Relaxed structures: C2/m Sr2Ru3O10(10-1) on Fm-3m Co(100)

1 cell of Sr2Ru3O10(10-1) on 10 of Co(100), with [010] along [01-3]; the film is strained by +0.2% and −2.6% in the plane and +0.4% along its normal. The learned potential PET-MAD placed the film on the substrate, for up to three pairs of terminations. DFT then relaxed up to 6 Å on each side of the interface, with the rest of the substrate held and the rest of the film rigid, and the same atoms of each slab alone.

The interface (70 Co, 40 O, 12 Ru and 8 Sr atoms), relaxed in r2SCAN+rVV10:
130
Lattice="2.4765 4.953 0 -9.9059 4.953 0 0 0 38.4" pbc="T T F"
Co 0 0 7.37
Co -4.953 2.477 7.37
Co -2.477 2.477 7.37
Co 0 2.477 7.37
Co -7.429 4.953 7.37
Co -4.953 4.953 7.37
Co -2.477 4.953 7.37
Co 0 4.953 7.37
Co -7.429 7.429 7.37
Co -4.953 7.429 7.37
Co -1.238 1.238 9.121
Co -6.191 3.715 9.121
Co -3.715 3.715 9.121
Co -1.238 3.715 9.121
Co 1.238 3.715 9.121
Co -8.668 6.191 9.121
Co -6.191 6.191 9.121
Co -3.715 6.191 9.121
Co -1.238 6.191 9.121
Co -6.191 8.668 9.121
Co 0 0 10.872
Co -4.953 2.477 10.872
Co -2.477 2.477 10.872
Co 0 2.477 10.872
Co -7.429 4.953 10.872
Co -4.953 4.953 10.872
Co -2.477 4.953 10.872
Co 0 4.953 10.872
Co -7.429 7.429 10.872
Co -4.953 7.429 10.872
Co -1.238 1.238 12.623
Co -6.191 3.715 12.623
Co -3.715 3.715 12.623
Co -1.238 3.715 12.623
Co 1.238 3.715 12.623
Co -8.668 6.191 12.623
Co -6.191 6.191 12.623
Co -3.715 6.191 12.623
Co -1.238 6.191 12.623
Co -6.191 8.668 12.623
Co -2.464 2.474 14.36
Co 0.01 2.47 14.364
Co 0.016 4.95 14.364
Co -7.447 4.956 14.373
Co -4.957 4.955 14.354
Co -2.472 4.953 14.355
Co -7.44 7.43 14.37
Co -4.957 7.441 14.358
Co -2.482 7.425 14.353
Co -7.43 9.896 14.371
Co -1.206 1.23 16.131
Co -6.206 3.719 16.118
Co -3.718 3.714 16.074
Co -1.201 3.719 16.105
Co -6.165 6.198 16.064
Co -3.723 6.189 16.127
Co -1.237 6.191 16.087
Co 1.226 3.694 16.163
Co -8.681 6.197 16.152
Co -6.237 8.645 16.156
Co -2.485 2.495 17.691
Co -4.932 2.471 17.781
Co -2.421 4.924 17.779
Co -7.457 4.968 17.754
Co -0.029 5.028 17.824
Co -0.018 2.495 17.945
Co -4.896 4.892 17.862
Co 2.462 4.926 17.914
Co -7.449 7.394 17.937
Co -5.016 7.47 17.897
O -6.221 6.035 18.782
O -3.495 4.762 19.277
O -3.631 7.555 19.273
O 1.026 5.074 19.44
O -0.654 2.791 19.753
Ru 0.177 1.049 20.236
Ru 1.272 3.264 20.216
Ru -2.954 6.277 20.523
O -6.865 9.026 20.621
Sr -6.806 4.472 20.861
O -1.349 5.639 20.942
O -8.021 6.493 20.888
Sr -2.743 3.179 21.177
O -4.15 5.471 21.631
O -5.157 2.864 21.704
O -0.75 1.032 21.976
O 0.691 3.441 22.167
O -5.157 7.758 22.934
O -6.212 5.093 23.083
O -1.764 3.026 23.298
Ru -0.115 2.229 23.367
Sr -0.566 5.438 23.549
Ru -4.546 5.974 23.523
Ru -5.81 3.217 23.55
Sr -7.236 8.834 23.798
O -4.153 4.099 23.966
O -8.574 6.244 23.962
O -2.724 6.393 24.02
O -0.995 1.049 24.826
O 0.284 3.489 24.836
O -6.335 3.692 25.333
O -5.135 6.195 25.329
O -2.251 3.271 25.95
O -0.8 5.63 26.061
O -6.362 8.348 26.154
Sr -7.746 5.893 26.472
Ru -1.63 1.55 26.566
Ru -0.518 3.825 26.605
Ru -4.778 7.555 26.613
Sr -4.333 4.243 26.717
O 0.115 2.088 27.222
O 1.102 4.698 27.156
O -3.185 6.784 27.16
O -5.651 6.285 27.882
O -6.976 3.928 28.005
O -2.41 1.827 28.356
O -1.266 4.196 28.381
O -6.992 8.405 28.776
O -8.111 6.026 29.207
Sr -2.517 6.419 29.464
O -3.629 4.089 29.551
Ru -6.338 6.842 29.554
Ru -2.165 3.072 29.715
Ru -7.818 4.221 29.739
Sr 0.988 4.686 29.68
O -4.66 7.355 30.274
O -6.317 5.108 30.411
O -2.855 1.681 30.712
O -0.831 3.382 30.796
O -6.496 9.101 31.086

The strained slab of C2/m Sr2Ru3O10(10-1) alone (40 O, 12 Ru and 8 Sr atoms), relaxed in r2SCAN+rVV10:
60
Lattice="2.4765 4.953 0 -9.9059 4.953 0 0 0 25.6" pbc="T T F"
O -7.73 6.759 6.837
O -3.518 7.672 7.083
O -3.407 5.01 7.159
O -0.312 2.192 7.603
O 1.283 4.509 7.581
Sr -5.952 4.971 8.149
Ru -2.901 6.474 8.163
Ru -8.361 7.726 8.174
Ru 0.28 0.58 8.363
Sr -2.41 3.211 8.421
O -1.217 5.903 8.421
O -6.742 8.587 8.708
O -7.98 5.924 9.133
O -3.888 5.614 9.448
O -5.006 2.952 9.497
O 0.802 3.169 9.926
O -0.646 0.73 10.021
O -1.682 3.027 10.713
O -6.006 5.179 10.749
O -5.026 7.808 10.7
Sr -0.59 5.454 11.153
Ru -0.126 2.155 11.275
Ru -5.7 3.352 11.266
Ru -4.42 6.084 11.316
Sr -7.153 8.735 11.464
O -4.099 4.212 11.812
O -8.489 6.259 11.784
O -2.655 6.538 11.859
O -1.067 1.098 12.558
O 0.212 3.537 12.569
O -6.407 3.74 13.065
O -5.207 6.244 13.061
O -2.324 3.32 13.683
O -0.872 5.679 13.793
O -6.435 8.396 13.886
Sr -7.818 5.941 14.204
Ru -1.702 1.598 14.298
Ru -0.591 3.874 14.337
Ru -4.851 7.604 14.345
Sr -4.405 4.291 14.45
O 1.03 4.747 14.888
O -3.258 6.833 14.892
O 0.042 2.136 14.954
O -5.724 6.333 15.614
O -7.049 3.976 15.737
O -2.483 1.876 16.088
O -1.339 4.244 16.113
O -7.065 8.454 16.508
O -8.183 6.074 16.939
Sr -2.59 6.467 17.196
O -3.702 4.137 17.284
Ru -6.411 6.89 17.286
Ru -2.238 3.121 17.447
Sr 0.915 4.734 17.412
Ru -7.891 4.269 17.471
O -4.733 7.404 18.006
O -6.389 5.156 18.143
O -2.927 1.729 18.444
O -0.904 3.43 18.528
O -6.569 9.149 18.818

The strained slab of C2/m Sr2Ru3O10(10-1) alone (40 O, 12 Ru and 8 Sr atoms), relaxed in r2SCAN+rVV10:
60
Lattice="2.4765 4.953 0 -9.9059 4.953 0 0 0 25.6" pbc="T T F"
O -7.322 4.554 6.971
O -6.064 7.099 6.964
O -0.614 2.807 7.299
O 1.008 5.098 7.67
O -1.264 6.225 7.948
O -4.94 4.974 8.027
Ru -6.537 5.752 7.992
Ru -1.987 1.954 8.235
Ru -0.736 4.414 8.243
Sr -3.592 7.367 8.27
O -2.556 3.791 8.456
Sr -6.833 8.996 8.454
O -8.079 6.531 8.661
O -6.927 4.434 9.544
O -5.726 6.86 9.548
O -1.527 1.808 9.984
O -0.303 4.095 9.982
O 2.188 4.564 10.665
O -4.356 4.667 10.685
O -3.351 7.252 10.722
Sr -8.776 6.855 11.16
Ru -6.122 4.146 11.27
Ru 0.641 5.268 11.326
Ru -5.01 6.389 11.27
Sr -2.279 3.646 11.512
O -0.984 6.058 11.662
O -5.28 8.224 11.828
O -6.739 5.848 11.937
O -0.967 1.427 12.575
O 0.325 3.893 12.564
O -5.456 3.669 13.067
O -4.263 6.16 13.071
O -7.12 9.161 13.688
O -8.589 6.79 13.793
O -2.941 4.005 13.857
Sr -1.668 6.409 14.084
Ru -4.541 4.762 14.342
Ru -0.288 0.965 14.376
Ru 1.058 3.65 14.376
Sr -5.074 8.137 14.464
O -0.603 2.802 14.903
O 0.414 5.389 14.969
O -6.1 5.504 14.96
O -4.815 3.328 15.655
O -3.602 5.883 15.659
O -9.386 5.626 16.069
O -8.144 8.133 16.076
O -5.802 8.486 16.912
Sr -7.019 6.001 17.173
Sr -0.309 2.639 17.433
O -1.49 6.327 17.412
Ru -4.399 3.23 17.473
Ru -3.232 5.568 17.468
O -2.549 3.769 17.569
O 1.02 5.099 17.591
Ru -7.313 9.243 17.608
O -3.539 7.365 18.032
O -4.938 4.968 18.123
O -8.986 5.484 18.649
O -7.797 7.89 18.648
